Relaxed point defects in BiLaPr2O4I4 (P4mm)

Each is one defect in a periodic cell, named by the atoms that it adds and removes. Nearby atoms may have rearranged, and its site needn't be the most stable one. Unless it was free, the lattice is the bulk crystal's, which may come from another functional.

La in place of one I atom (Bi4I15La5O16Pr8, charge -2), relaxed in r2SCAN+rVV10:
48
Lattice="-11.5667 0 0 0 -11.5667 0 -5.7834 -5.7834 9.1881" pbc="T T T"
O -7.255 -10.089 0.013
O -4.253 -1.594 0.025
O -1.527 -1.59 0.03
O -4.378 -7.217 0.097
O -1.412 -7.218 0.101
O -10.131 -4.37 0.09
O -7.22 -4.372 0.094
O -4.385 -4.409 0.107
O -1.398 -4.405 0.1
O -10.068 -1.475 0.159
O -7.278 -1.48 0.153
La -8.698 -8.65 1.153
Bi -11.568 -5.796 1.165
Bi -5.781 -5.805 1.167
La -2.882 -8.793 1.279
La -2.891 -2.831 1.342
La -8.678 -2.929 1.387
Bi -6.406 -11.6 1.734
Bi -10.886 -11.602 1.79
I -2.886 -11.54 3.23
I -2.892 -5.902 3.177
I -8.652 -5.815 3.164
I -11.603 -3.064 3.192
I -5.789 -2.981 3.195
I -11.329 -8.811 3.319
I -6.074 -8.827 3.313
La -8.677 -10.996 4.157
I -8.693 -14.253 5.998
I -14.447 -14.417 6.158
I -11.494 -11.534 6.162
I -5.857 -11.534 6.161
I -14.458 -8.676 6.245
I -11.547 -5.825 6.205
I -5.805 -5.818 6.19
I -8.664 -8.628 6.29
Pr -5.832 -14.511 8.028
Pr -14.454 -11.533 8.037
Pr -11.524 -14.526 8.056
Pr -8.672 -11.596 8.136
Pr -14.461 -5.787 8.105
Pr -11.553 -8.611 8.17
Pr -5.795 -8.602 8.173
Pr -8.67 -5.804 8.204
O -15.863 -15.833 9.135
O -10.031 -15.765 9.13
O -7.316 -15.76 9.115
O -15.957 -12.932 9.154
O -12.967 -12.948 9.177

La in place of one I atom (Bi4I15La5O16Pr8, charge -4), loosely relaxed in r2SCAN+rVV10:
48
Lattice="-11.5667 0 0 0 -11.5667 0 -5.7834 -5.7834 9.1881" pbc="T T T"
O -7.258 -10.088 0.03
O -1.495 -7.178 0.023
O -1.494 -4.39 0.023
O -7.263 -1.49 0.025
O -10.213 -7.186 0.101
O -7.233 -7.223 0.149
O -4.445 -7.178 0.096
O -10.218 -4.39 0.097
O -7.239 -4.355 0.148
O -4.456 -4.397 0.096
La -2.886 -8.753 1.229
Bi -11.648 -5.785 1.184
Bi -5.836 -5.787 1.216
La -2.888 -2.814 1.225
Bi -6.122 -11.571 1.32
La -8.834 -8.771 1.293
La -8.842 -2.805 1.289
Bi -10.136 -11.577 2.668
I -2.918 -11.57 3.048
I -3.086 -5.755 3.147
I -5.892 -8.782 3.226
I -11.73 -8.41 3.18
I -8.684 -5.777 3.163
I -11.718 -3.187 3.192
I -5.923 -2.8 3.214
La -7.631 -11.557 4.183
I -8.719 -14.22 6.044
I -8.693 -8.882 6.026
I -14.448 -14.403 6.126
I -14.451 -8.718 6.116
I -5.887 -5.773 6.112
I -11.717 -11.562 6.246
I -11.557 -5.785 6.209
I -5.491 -11.567 6.41
Pr -5.834 -14.505 8.048
Pr -5.835 -8.634 8.044
Pr -11.612 -14.466 8.066
Pr -8.771 -11.566 8.104
Pr -11.619 -8.678 8.062
Pr -14.554 -5.786 8.07
Pr -8.677 -5.786 8.109
Pr -14.452 -11.574 8.201
O -15.792 -15.713 8.963
O -15.792 -7.427 8.95
O -10.05 -7.418 9.033
O -7.352 -15.762 9.073
O -10.057 -15.73 9.05
O -7.35 -7.376 9.068

La in place of one I atom (Bi4I15La5O16Pr8, charge +3, atomic moments summing to 0.4 μB), loosely relaxed in r2SCAN+rVV10:
48
Lattice="-11.5667 0 0 0 -11.5667 0 -5.7834 -5.7834 9.1881" pbc="T T T"
O -10.169 -7.182 0.023
O -7.181 -7.181 0.027
O -10.164 -4.383 0.024
O -7.186 -4.384 0.028
O -4.322 -10.114 0.083
O -1.449 -10.118 0.084
O -4.322 -1.449 0.079
O -1.448 -1.446 0.08
O -4.389 -7.252 0.238
O -1.394 -7.253 0.234
O -4.39 -4.317 0.231
O -1.393 -4.315 0.225
Bi -11.561 -11.567 1.097
Bi -5.773 -11.566 1.094
La -8.681 -8.647 1.161
Bi -11.506 -5.779 1.224
Bi -5.846 -5.78 1.224
La -8.68 -2.914 1.162
La -2.878 -8.718 1.409
La -2.877 -2.847 1.407
I -8.655 -5.777 3.109
I -2.878 -11.551 3.19
I -2.863 -5.768 3.238
I -11.134 -9.127 3.332
I -11.179 -2.511 3.305
I -6.261 -2.423 3.349
I -6.284 -9.193 3.372
La -8.668 -11.551 4.436
I -5.86 -5.78 6.142
I -14.463 -14.399 6.181
I -14.461 -8.731 6.181
I -11.488 -5.785 6.155
I -8.68 -14.367 6.31
I -11.461 -11.566 6.275
I -5.884 -11.557 6.275
I -8.669 -8.745 6.312
Pr -14.452 -5.781 7.931
Pr -14.459 -11.567 8.005
Pr -11.542 -14.469 8.057
Pr -5.805 -14.468 8.051
Pr -11.544 -8.664 8.058
Pr -5.801 -8.663 8.052
Pr -8.668 -5.786 8.071
Pr -8.676 -11.57 8.335
O -15.915 -15.931 9.178
O -13 -15.929 9.18
O -15.913 -7.198 9.175
O -12.999 -7.201 9.179

La in place of one I atom (Bi4I15La5O16Pr8, charge +1, atomic moments summing to 0.5 μB), loosely relaxed in r2SCAN+rVV10:
48
Lattice="-11.5667 0 0 0 -11.5667 0 -5.7834 -5.7834 9.1881" pbc="T T T"
O -7.222 -10.127 0.013
O -10.143 -7.186 0.049
O -7.181 -7.186 0.016
O -7.192 -4.38 0.027
O -7.227 -1.436 0.024
O -10.084 -10.119 0.081
O -4.4 -10.128 0.088
O -4.398 -7.242 0.145
O -10.143 -4.389 0.06
O -4.405 -4.334 0.14
O -10.082 -1.462 0.076
O -4.404 -1.433 0.088
O -1.402 -7.206 0.174
O -1.405 -4.372 0.17
Bi -5.787 -11.564 1.123
La -8.67 -8.63 1.215
Bi -11.551 -5.785 1.215
Bi -5.796 -5.786 1.175
La -8.671 -2.939 1.237
La -2.87 -8.736 1.368
La -2.878 -2.836 1.367
Bi -10.882 -11.586 1.68
I -8.6 -5.778 3.14
I -2.97 -11.562 3.177
I -11.424 -8.763 3.225
I -2.96 -5.78 3.203
I -11.491 -2.879 3.188
I -6.172 -9.051 3.345
I -6.171 -2.522 3.326
La -8.386 -11.493 4.4
I -11.45 -11.552 6.106
I -14.469 -14.415 6.206
I -8.723 -14.335 6.201
I -8.712 -8.758 6.212
I -14.469 -8.706 6.215
I -11.516 -5.783 6.173
I -5.843 -5.785 6.198
I -5.774 -11.553 6.301
Pr -11.554 -14.476 8.03
Pr -14.464 -11.566 8.022
Pr -11.566 -8.658 8.044
Pr -14.461 -5.786 8.012
Pr -5.826 -14.519 8.123
Pr -5.827 -8.623 8.13
Pr -8.615 -5.784 8.138
Pr -8.676 -11.573 8.213
O -7.396 -15.747 9.169
O -7.398 -7.391 9.171

La in place of one I atom (Bi4I15La5O16Pr8, charge -1, atomic moments summing to 0.5 μB), relaxed in r2SCAN+rVV10:
48
Lattice="-11.5667 0 0 0 -11.5667 0 -5.7834 -5.7834 9.1881" pbc="T T T"
O -10.165 -7.175 0
O -7.187 -7.176 0.009
O -4.259 -1.592 0.007
O -1.525 -1.594 0.007
O -10.106 -10.119 0.058
O -7.248 -10.12 0.063
O -4.384 -7.214 0.119
O -1.402 -7.218 0.122
O -10.135 -4.379 0.072
O -7.213 -4.379 0.071
O -4.389 -4.404 0.106
O -1.393 -4.403 0.106
O -10.079 -1.475 0.105
O -7.271 -1.473 0.107
La -8.68 -8.63 1.191
Bi -11.565 -5.788 1.175
Bi -5.783 -5.787 1.176
La -2.891 -8.789 1.313
La -8.675 -2.929 1.329
La -2.894 -2.82 1.332
Bi -10.996 -11.602 1.646
Bi -6.349 -11.597 1.65
I -2.882 -11.545 3.24
I -2.872 -5.854 3.182
I -8.66 -5.789 3.159
I -11.543 -2.935 3.188
I -5.832 -2.926 3.194
I -11.319 -8.831 3.301
I -6.062 -8.835 3.312
La -8.674 -11.019 4.17
I -8.684 -14.289 6.061
I -14.46 -14.436 6.215
I -11.482 -11.553 6.156
I -5.856 -11.55 6.16
I -14.458 -8.684 6.229
I -11.549 -5.802 6.196
I -5.804 -5.796 6.191
I -8.667 -8.634 6.268
Pr -14.457 -11.548 8.034
Pr -11.517 -14.526 8.075
Pr -5.837 -14.524 8.069
Pr -11.543 -8.619 8.134
Pr -5.808 -8.62 8.131
Pr -14.456 -5.793 8.073
Pr -8.671 -11.6 8.168
Pr -8.675 -5.794 8.203
O -10.038 -15.767 9.164
O -7.314 -15.768 9.162

La in place of one I atom (Bi4I15La5O16Pr8, charge -3, atomic moments summing to 0.7 μB), loosely relaxed in r2SCAN+rVV10:
48
Lattice="-11.5667 0 0 0 -11.5667 0 -5.7834 -5.7834 9.1881" pbc="T T T"
O -7.253 -10.09 0.046
O -7.255 -1.48 0.045
O -10.187 -7.179 0.095
O -7.216 -7.211 0.12
O -4.432 -7.182 0.111
O -1.471 -7.184 0.07
O -10.188 -4.393 0.097
O -7.221 -4.361 0.119
O -4.442 -4.388 0.111
O -1.472 -4.38 0.072
Bi -11.626 -5.785 1.21
Bi -5.82 -5.786 1.21
Bi -6.121 -11.567 1.325
La -8.789 -8.705 1.301
La -2.892 -8.75 1.276
La -8.79 -2.869 1.301
La -2.894 -2.815 1.277
Bi -10.253 -11.578 2.519
I -2.933 -11.567 3.098
I -11.717 -8.385 3.213
I -8.66 -5.778 3.18
I -3.102 -5.76 3.174
I -11.71 -3.204 3.218
I -5.941 -8.828 3.268
I -5.958 -2.765 3.259
La -7.757 -11.557 4.163
I -8.707 -14.24 6.075
I -8.694 -8.866 6.062
I -14.466 -14.418 6.178
I -11.645 -11.565 6.193
I -14.466 -8.699 6.176
I -11.552 -5.783 6.217
I -5.875 -5.783 6.162
I -5.592 -11.557 6.375
Pr -11.59 -14.475 8.071
Pr -5.82 -14.53 8.116
Pr -11.595 -8.663 8.072
Pr -5.82 -8.602 8.122
Pr -14.548 -5.785 8.094
Pr -14.448 -11.57 8.158
Pr -8.737 -11.564 8.156
Pr -8.684 -5.786 8.154
O -15.807 -15.765 9.104
O -7.366 -15.764 9.125
O -10.08 -15.749 9.117
O -15.805 -7.367 9.105
O -10.076 -7.391 9.109
O -7.363 -7.367 9.128

La in place of one I atom (Bi4I15La5O16Pr8, charge -5, atomic moments summing to 0.5 μB), loosely relaxed in r2SCAN+rVV10:
48
Lattice="-11.5667 0 0 0 -11.5667 0 -5.7834 -5.7834 9.1881" pbc="T T T"
O -1.471 -7.185 0.01
O -1.474 -4.381 0.008
O -7.255 -10.085 0.067
O -10.208 -7.184 0.094
O -4.466 -7.191 0.114
O -10.213 -4.391 0.09
O -4.47 -4.377 0.11
O -7.258 -1.488 0.068
O -7.244 -7.225 0.164
O -7.251 -4.35 0.156
La -2.879 -8.752 1.207
Bi -11.654 -5.785 1.17
Bi -5.826 -5.792 1.224
La -2.886 -2.816 1.199
La -8.841 -8.78 1.302
La -8.844 -2.802 1.293
Bi -6.179 -11.563 1.458
Bi -10.186 -11.577 2.595
I -2.889 -11.572 3.049
I -3.074 -5.757 3.134
I -5.909 -8.775 3.25
I -11.729 -8.394 3.179
I -8.698 -5.772 3.17
I -11.731 -3.189 3.187
I -5.925 -2.808 3.234
La -7.796 -11.595 4.285
I -8.709 -8.846 6.035
I -14.433 -14.41 6.117
I -8.731 -14.283 6.056
I -14.422 -8.71 6.105
I -5.857 -5.774 6.1
I -11.58 -5.774 6.211
I -11.698 -11.573 6.262
I -5.413 -11.552 6.32
Pr -5.828 -14.489 8.019
Pr -5.831 -8.648 8.019
Pr -11.616 -14.475 8.088
Pr -8.77 -11.567 8.08
Pr -11.62 -8.665 8.083
Pr -14.535 -5.787 8.096
Pr -8.671 -5.785 8.087
Pr -14.443 -11.573 8.201
O -15.781 -15.687 8.93
O -15.78 -7.451 8.92
O -10.031 -15.725 9.028
O -10.029 -7.413 9.01
O -7.33 -15.761 9.059
O -7.332 -7.373 9.054

Pr in place of one O atom (Bi4I16La4O15Pr9, charge +1, atomic moments summing to 1.1 μB), relaxed in r2SCAN+rVV10:
48
Lattice="-11.5667 0 0 0 -11.5667 0 -5.7834 -5.7834 9.1881" pbc="T T T"
O -4.428 -10.116 0.045
O -1.393 -1.511 0.041
O -7.267 -10.105 0.127
O -7.165 -7.182 0.089
O -10.163 -4.452 0.115
O -1.409 -4.379 0.09
O -7.212 -4.348 0.077
O -4.333 -4.316 0.061
O -7.184 -1.425 0.135
O -4.319 -1.416 0.127
O -10.154 -7.471 0.152
Bi -5.764 -11.579 1.17
La -3.1 -8.593 1.211
Bi -11.617 -5.749 1.225
Bi -5.742 -5.698 1.184
La -2.853 -2.895 1.34
Pr -11.511 -9.219 1.352
La -8.642 -2.964 1.363
Bi -11.35 -12.301 1.499
La -8.356 -8.558 1.493
I -2.529 -11.379 3.036
I -3.016 -5.843 3.104
I -8.745 -11.472 3.167
I -8.485 -5.752 3.205
I -5.744 -2.823 3.207
I -5.686 -8.746 3.273
I -11.684 -3.533 3.487
I -11.492 -8.274 4.113
I -8.823 -14.391 6.072
I -5.747 -11.46 6.068
I -14.495 -14.458 6.234
I -11.626 -11.569 6.203
I -5.726 -5.767 6.223
I -14.496 -8.713 6.284
I -8.575 -8.652 6.286
I -11.591 -5.719 6.423
Pr -5.967 -14.307 7.502
Pr -11.616 -14.443 7.98
Pr -8.675 -11.532 8.014
Pr -5.76 -8.739 8
Pr -11.559 -8.644 8.049
Pr -14.502 -11.652 8.12
Pr -14.452 -5.798 8.093
Pr -8.59 -5.749 8.113
O -7.336 -15.626 8.978
O -15.758 -7.387 9.129
O -7.174 -12.989 9.186
O -10.187 -12.934 9.159

Pr in place of one O atom (Bi4I16La4O15Pr9, charge +3), loosely relaxed in r2SCAN+rVV10:
48
Lattice="-11.5667 0 0 0 -11.5667 0 -5.7834 -5.7834 9.1881" pbc="T T T"
O -4.46 -10.134 0.013
O -7.288 -10.164 0.113
O -10.083 -7.733 0.077
O -7.195 -4.402 0.063
O -4.34 -4.329 0.07
O -1.431 -4.308 0.135
O -9.99 -1.528 0.096
O -7.148 -1.474 0.082
O -4.324 -1.417 0.066
O -1.328 -1.392 0.115
O -7.188 -7.257 0.162
O -10.156 -4.443 0.159
Bi -5.757 -11.636 1.168
La -3.256 -8.617 1.197
Bi -5.763 -5.711 1.183
Pr -11.659 -8.727 1.301
La -2.903 -2.811 1.334
Bi -11.272 -11.917 1.438
Bi -11.683 -5.47 1.381
La -8.557 -2.974 1.364
La -8.305 -8.685 1.557
I -2.701 -11.38 3.029
I -2.851 -5.877 3.118
I -8.63 -11.609 3.189
I -8.6 -5.796 3.173
I -5.726 -2.882 3.225
I -5.697 -8.708 3.327
I -11.598 -3.166 3.306
I -11.342 -8.675 4.152
I -8.861 -14.434 6.05
I -5.751 -11.472 6.134
I -14.516 -14.507 6.192
I -11.663 -11.676 6.233
I -5.721 -5.792 6.199
I -14.498 -8.734 6.325
I -8.526 -8.648 6.339
I -11.588 -5.744 6.261
Pr -6.023 -14.358 7.373
Pr -11.673 -14.48 7.952
Pr -8.678 -11.535 8.035
Pr -11.536 -8.697 7.984
Pr -14.395 -5.868 8.044
Pr -5.74 -8.668 8.073
Pr -8.588 -5.748 8.104
Pr -14.51 -11.715 8.176
O -7.298 -15.604 9.025
O -10.228 -12.956 9.153
O -7.192 -12.988 9.168

Pr in place of one O atom (Bi4I16La4O15Pr9, charge +5), loosely relaxed in r2SCAN+rVV10:
48
Lattice="-11.5667 0 0 0 -11.5667 0 -5.7834 -5.7834 9.1881" pbc="T T T"
O -1.446 -4.315 0.039
O -4.343 -10.021 0.115
O -10.126 -1.64 0.109
O -1.438 -1.618 0.099
O -7.182 -1.368 0.067
O -4.344 -1.342 0.067
O -7.197 -10.031 0.155
O -1.367 -9.95 0.229
O -10.186 -8.997 0.418
Bi -11.718 -5.638 1.116
Bi -5.748 -5.632 1.094
Bi -5.726 -11.504 1.193
La -8.5 -3.037 1.22
La -3.054 -8.463 1.278
La -3.096 -2.933 1.298
La -8.22 -8.429 1.541
Bi -11.605 -1.233 1.628
Pr -11.482 -9.886 2.017
I -8.831 -11.429 3.052
I -3.115 -5.641 3.099
I -2.685 -11.467 3.163
I -8.458 -5.667 3.197
I -5.838 -2.754 3.151
I -5.622 -8.745 3.331
I -11.585 -3.381 3.455
I -11.765 -7.702 3.8
I -11.501 -11.478 6.006
I -5.747 -11.587 6.087
I -8.715 -14.443 6.19
I -14.472 -8.51 6.234
I -8.619 -8.537 6.174
I -14.503 -14.427 6.268
I -5.72 -5.73 6.354
I -11.566 -5.54 6.386
Pr -14.297 -11.432 7.726
Pr -5.901 -14.428 7.843
Pr -5.769 -8.775 7.846
Pr -8.678 -11.494 7.892
Pr -11.52 -8.527 7.892
Pr -11.574 -14.373 7.991
Pr -14.414 -5.719 8.212
Pr -8.573 -5.684 8.207
O -15.898 -10.363 9.106
O -12.931 -10.065 9.054
O -10.156 -10.057 9.111
O -13.041 -12.859 9.151
O -10.159 -12.865 9.157
O -7.135 -12.913 9.163

Pr in place of one O atom (Bi4I16La4O15Pr9, charge +2, atomic moments summing to 0.7 μB), loosely relaxed in r2SCAN+rVV10:
48
Lattice="-11.5667 0 0 0 -11.5667 0 -5.7834 -5.7834 9.1881" pbc="T T T"
O -4.465 -10.143 0
O -1.411 -7.169 0.034
O -7.197 -4.397 0.034
O -4.334 -4.326 0.048
O -7.299 -10.176 0.08
O -10.175 -7.64 0.078
O -7.208 -7.24 0.116
O -10.157 -4.449 0.133
O -1.425 -4.317 0.112
O -9.975 -1.541 0.056
O -7.144 -1.475 0.059
O -4.312 -1.415 0.059
O -1.32 -1.402 0.099
Bi -5.764 -11.617 1.144
La -3.22 -8.6 1.2
Bi -5.772 -5.726 1.154
Bi -11.68 -5.553 1.309
La -8.562 -2.981 1.343
La -2.889 -2.821 1.317
Bi -11.263 -11.945 1.407
Pr -11.69 -8.814 1.546
La -8.397 -8.684 1.485
I -2.655 -11.36 3.031
I -2.85 -5.867 3.128
I -8.622 -11.607 3.181
I -8.605 -5.804 3.163
I -5.721 -2.892 3.18
I -5.741 -8.713 3.271
I -11.591 -3.207 3.288
I -11.355 -8.648 4.365
I -8.807 -14.43 6.089
I -5.753 -11.492 6.107
I -14.519 -14.511 6.202
I -11.659 -11.697 6.221
I -5.715 -5.764 6.221
I -14.518 -8.739 6.305
I -8.492 -8.64 6.345
I -11.578 -5.704 6.274
Pr -5.966 -14.324 7.577
Pr -11.664 -14.472 7.955
Pr -8.675 -11.542 8.022
Pr -11.524 -8.69 7.969
Pr -14.39 -5.878 8.007
Pr -14.525 -11.711 8.144
Pr -5.735 -8.682 8.054
Pr -8.574 -5.719 8.114
O -7.31 -15.606 9.073
O -10.233 -12.931 9.128

Pr in place of one O atom (Bi4I16La4O15Pr9, charge +4, atomic moments summing to 0.6 μB), loosely relaxed in r2SCAN+rVV10:
48
Lattice="-11.5667 0 0 0 -11.5667 0 -5.7834 -5.7834 9.1881" pbc="T T T"
O -4.454 -10.136 0.017
O -1.394 -7.21 0.035
O -7.188 -4.405 0.041
O -7.145 -1.475 0.033
O -4.33 -1.416 0.047
O -7.313 -10.169 0.099
O -10.072 -7.864 0.072
O -10.155 -4.436 0.138
O -4.342 -4.336 0.058
O -1.431 -4.295 0.132
O -10.04 -1.461 0.104
O -1.351 -1.403 0.129
O -7.185 -7.255 0.173
Bi -5.773 -11.65 1.154
La -3.274 -8.626 1.22
Bi -5.766 -5.701 1.184
La -8.547 -2.954 1.319
La -2.958 -2.835 1.331
Bi -11.44 -11.973 1.442
Pr -11.679 -8.686 1.365
Bi -11.686 -5.426 1.381
La -8.263 -8.669 1.593
I -2.705 -11.402 3.06
I -2.811 -5.865 3.133
I -8.662 -11.609 3.161
I -8.631 -5.77 3.158
I -5.748 -2.888 3.212
I -11.588 -3.045 3.276
I -5.672 -8.699 3.363
I -11.334 -8.697 4.214
I -8.835 -14.432 6.085
I -5.749 -11.474 6.144
I -14.51 -14.504 6.166
I -11.657 -11.689 6.233
I -5.708 -5.778 6.212
I -11.574 -5.715 6.228
I -14.495 -8.752 6.317
I -8.505 -8.639 6.348
Pr -5.986 -14.352 7.384
Pr -11.524 -8.708 7.939
Pr -11.673 -14.477 7.95
Pr -8.673 -11.547 8.042
Pr -5.731 -8.67 8.045
Pr -14.358 -5.881 7.986
Pr -8.602 -5.738 8.089
Pr -14.493 -11.722 8.168
O -7.2 -15.662 9.076
O -10.222 -12.962 9.172

Pr in place of one I atom (Bi4I15La4O16Pr9, charge +2), loosely relaxed in r2SCAN+rVV10:
48
Lattice="-11.5667 0 0 0 -11.5667 0 -5.7834 -5.7834 9.1881" pbc="T T T"
O -10.16 -7.181 0.009
O -10.155 -4.392 0.014
O -4.359 -10.123 0.073
O -4.356 -1.445 0.067
O -4.39 -7.25 0.187
O -1.38 -7.215 0.216
O -1.378 -4.354 0.215
O -4.391 -4.319 0.186
Bi -5.77 -11.568 1.058
La -8.669 -8.639 1.133
La -8.664 -2.927 1.133
Bi -11.506 -5.785 1.217
Bi -5.822 -5.783 1.17
La -2.835 -8.758 1.374
La -2.837 -2.809 1.374
Bi -10.931 -11.567 1.452
I -8.6 -5.784 3.092
I -2.967 -11.56 3.18
I -2.901 -5.771 3.211
I -11.291 -8.904 3.265
I -11.288 -2.707 3.26
I -6.38 -9.269 3.368
I -6.372 -2.346 3.368
Pr -8.763 -11.566 4.279
I -14.463 -14.392 6.146
I -11.453 -5.786 6.126
I -5.866 -5.786 6.123
I -11.465 -11.564 6.177
I -8.702 -8.821 6.248
I -14.458 -8.733 6.151
I -8.706 -14.289 6.254
I -5.918 -11.559 6.273
Pr -14.421 -5.785 7.877
Pr -11.532 -14.48 8.023
Pr -14.483 -11.569 7.975
Pr -11.532 -8.658 8.021
Pr -5.832 -14.492 8.056
Pr -5.828 -8.643 8.063
Pr -8.581 -5.787 8.123
Pr -8.66 -11.567 8.325
O -15.855 -15.901 9.14
O -12.998 -15.924 9.128
O -15.85 -7.232 9.137
O -12.994 -7.213 9.126
O -7.34 -15.761 9.17
O -12.96 -12.965 9.168
O -12.963 -10.173 9.167
O -7.336 -7.37 9.176

Pr in place of one I atom (Bi4I15La4O16Pr9, charge +4), relaxed in r2SCAN+rVV10:
48
Lattice="-11.5667 0 0 0 -11.5667 0 -5.7834 -5.7834 9.1881" pbc="T T T"
O -10.173 -7.175 0.003
O -7.181 -7.171 0.006
O -10.171 -4.396 0.005
O -7.186 -4.398 0.009
O -4.317 -10.112 0.058
O -1.465 -10.115 0.058
O -4.317 -1.45 0.056
O -1.465 -1.447 0.057
O -4.409 -7.27 0.275
O -1.379 -7.271 0.269
O -4.41 -4.294 0.279
O -1.379 -4.293 0.273
Bi -11.597 -11.566 1.05
Bi -5.752 -11.565 1.055
La -8.68 -8.624 1.117
La -8.682 -2.942 1.115
Bi -11.491 -5.782 1.228
Bi -5.867 -5.782 1.231
La -2.886 -8.739 1.409
La -2.885 -2.823 1.414
I -8.659 -5.779 3.106
I -2.883 -11.554 3.201
I -2.865 -5.773 3.221
I -10.999 -2.323 3.349
I -6.462 -9.357 3.386
I -10.961 -9.3 3.363
I -6.435 -2.251 3.382
Pr -8.699 -11.562 4.458
I -11.485 -5.789 6.126
I -5.881 -5.786 6.124
I -14.469 -14.388 6.162
I -14.464 -8.741 6.165
I -8.672 -14.299 6.346
I -11.387 -11.558 6.316
I -5.968 -11.563 6.328
I -8.679 -8.803 6.351
Pr -14.456 -5.782 7.903
Pr -11.548 -14.473 8.044
Pr -5.804 -14.473 8.04
Pr -14.463 -11.568 7.97
Pr -11.551 -8.661 8.049
Pr -5.803 -8.661 8.043
Pr -8.678 -5.785 8.032
Pr -8.679 -11.563 8.456
O -15.909 -15.933 9.169
O -13.005 -15.931 9.173
O -15.912 -7.197 9.168
O -13.004 -7.197 9.176

Pr in place of one I atom (Bi4I15La4O16Pr9, charge -2), relaxed in r2SCAN+rVV10:
48
Lattice="-11.5667 0 0 0 -11.5667 0 -5.7834 -5.7834 9.1881" pbc="T T T"
O -7.257 -10.092 0.024
O -4.256 -1.592 0.024
O -1.53 -1.587 0.029
O -4.383 -7.218 0.092
O -1.417 -7.218 0.097
O -10.134 -4.369 0.091
O -7.224 -4.372 0.094
O -4.389 -4.409 0.107
O -1.403 -4.405 0.098
O -10.07 -1.473 0.173
O -7.281 -1.479 0.165
La -8.705 -8.646 1.151
Bi -11.574 -5.795 1.161
Bi -5.784 -5.806 1.164
La -2.884 -8.795 1.274
La -2.894 -2.829 1.34
La -8.682 -2.931 1.395
Bi -10.886 -11.604 1.811
Bi -6.414 -11.603 1.75
I -2.887 -11.537 3.232
I -2.9 -5.909 3.174
I -8.657 -5.812 3.168
I -11.616 -3.071 3.192
I -5.784 -2.985 3.195
I -11.328 -8.809 3.32
I -6.091 -8.828 3.315
Pr -8.688 -10.986 4.134
I -8.699 -14.246 5.988
I -14.447 -14.416 6.159
I -11.493 -11.535 6.157
I -5.866 -11.532 6.153
I -14.46 -8.672 6.248
I -11.554 -5.826 6.209
I -5.807 -5.819 6.19
I -8.672 -8.654 6.288
Pr -5.835 -14.51 8.022
Pr -14.459 -11.531 8.033
Pr -11.53 -14.53 8.058
Pr -8.676 -11.596 8.131
Pr -14.465 -5.786 8.115
Pr -11.558 -8.609 8.173
Pr -5.796 -8.598 8.177
Pr -8.673 -5.805 8.198
O -15.863 -15.824 9.128
O -10.034 -15.768 9.129
O -7.319 -15.76 9.109
O -15.962 -12.929 9.15
O -12.972 -12.947 9.173

Pr in place of one I atom (Bi4I15La4O16Pr9, charge -4), loosely relaxed in r2SCAN+rVV10:
48
Lattice="-11.5667 0 0 0 -11.5667 0 -5.7834 -5.7834 9.1881" pbc="T T T"
O -10.092 -10.089 0.036
O -10.094 -1.481 0.033
O -7.144 -7.187 0.13
O -4.295 -7.176 0.054
O -1.348 -7.177 0.11
O -7.141 -4.38 0.134
O -4.289 -4.388 0.068
O -1.339 -4.389 0.111
O -10.119 -7.227 0.157
O -10.116 -4.341 0.162
La -2.898 -8.748 1.245
Bi -11.523 -5.784 1.214
Bi -5.71 -5.783 1.221
Bi -11.248 -11.568 1.309
La -8.521 -8.774 1.31
La -8.524 -2.792 1.308
La -2.889 -2.818 1.255
Bi -7.235 -11.575 2.772
I -2.848 -11.564 3.08
I -11.459 -8.791 3.228
I -5.638 -8.415 3.205
I -8.651 -5.765 3.181
I -2.675 -5.791 3.177
I -5.623 -3.174 3.209
I -11.463 -2.801 3.254
Pr -9.79 -11.576 4.136
I -8.651 -14.229 6.09
I -8.664 -8.888 6.068
I -14.459 -14.408 6.164
I -14.465 -8.706 6.158
I -11.463 -5.787 6.162
I -5.793 -5.783 6.208
I -5.637 -11.565 6.268
I -11.765 -11.549 6.45
Pr -11.521 -14.514 8.097
Pr -5.745 -14.465 8.077
Pr -8.595 -11.562 8.121
Pr -5.743 -8.673 8.074
Pr -11.517 -8.615 8.111
Pr -14.365 -5.782 8.076
Pr -8.674 -5.786 8.134
Pr -14.463 -11.566 8.23
O -13.126 -15.731 9.005
O -13.132 -7.401 8.999
O -10 -15.769 9.109
O -7.299 -15.725 9.062
O -9.994 -7.364 9.121
O -7.297 -7.413 9.064

Pr in place of one I atom (Bi4I15La4O16Pr9, charge +3, atomic moments summing to 0.5 μB), loosely relaxed in r2SCAN+rVV10:
48
Lattice="-11.5667 0 0 0 -11.5667 0 -5.7834 -5.7834 9.1881" pbc="T T T"
O -10.172 -7.183 0.023
O -7.184 -7.18 0.029
O -10.167 -4.385 0.025
O -7.19 -4.385 0.029
O -4.326 -10.114 0.08
O -1.454 -10.118 0.078
O -4.325 -1.449 0.075
O -1.454 -1.446 0.075
O -4.393 -7.252 0.24
O -1.396 -7.254 0.235
O -4.394 -4.314 0.235
O -1.396 -4.314 0.228
Bi -11.566 -11.567 1.093
Bi -5.777 -11.566 1.092
La -8.684 -8.648 1.16
Bi -11.509 -5.78 1.222
Bi -5.849 -5.779 1.224
La -8.684 -2.914 1.164
La -2.881 -8.721 1.404
La -2.882 -2.844 1.404
I -8.657 -5.778 3.111
I -2.887 -11.549 3.189
I -2.87 -5.772 3.239
I -11.111 -9.15 3.331
I -11.17 -2.487 3.307
I -6.317 -9.224 3.378
I -6.286 -2.398 3.351
Pr -8.681 -11.546 4.449
I -5.867 -5.784 6.142
I -14.464 -14.394 6.181
I -14.463 -8.732 6.18
I -11.495 -5.787 6.151
I -8.684 -14.36 6.312
I -11.451 -11.56 6.279
I -5.898 -11.56 6.281
I -8.673 -8.748 6.319
Pr -14.456 -5.782 7.929
Pr -5.808 -14.468 8.047
Pr -14.462 -11.567 8.005
Pr -11.546 -14.468 8.057
Pr -11.549 -8.664 8.058
Pr -5.804 -8.666 8.05
Pr -8.674 -5.785 8.065
Pr -8.679 -11.568 8.335
O -15.916 -15.931 9.176
O -13.004 -15.929 9.18
O -15.916 -7.2 9.174
O -13.004 -7.201 9.182
